Relaxed crystal structures

Ta6NbW3 (P21/m), relaxed in r2SCAN:
{"group": "P2_1/m", "cell": {"a": 8.001, "b": 4.596, "c": 9.751, "beta": 105.34}, "sites": [["Ta", "2e", 0.0483, 0.25, 0.4018], ["Ta", "2e", 0.2419, 0.25, 0.9944], ["Ta", "2e", 0.3524, 0.25, 0.2971], ["Ta", "2e", 0.4443, 0.25, 0.5979], ["Ta", "2e", 0.6611, 0.25, 0.2047], ["Ta", "2e", 0.855, 0.25, 0.7999], ["Nb", "2e", 0.5506, 0.25, 0.8992], ["W", "2e", 0.1481, 0.25, 0.6977], ["W", "2e", 0.7475, 0.25, 0.5023], ["W", "2e", 0.9527, 0.25, 0.1017]]}

Ta6NbW3 (P4/mmm), relaxed in r2SCAN:
{"group": "P4/mmm", "cell": {"a": 3.251, "c": 16.348}, "sites": [["Nb", "1a", 0, 0, 0], ["Ta", "2h", 0.5, 0.5, 0.1019], ["Ta", "2g", 0, 0, 0.2074], ["W", "2h", 0.5, 0.5, 0.3032], ["Ta", "2g", 0, 0, 0.4022], ["W", "1d", 0.5, 0.5, 0.5]]}

Ta4Os (R-3m), relaxed in r2SCAN:
{"group": "R-3m", "cell": {"a": 4.566, "c": 14.101}, "sites": [["Os", "3a", 0, 0, 0], ["Ta", "6c", 0, 0, 0.1957], ["Ta", "6c", 0, 0, 0.3976]]}
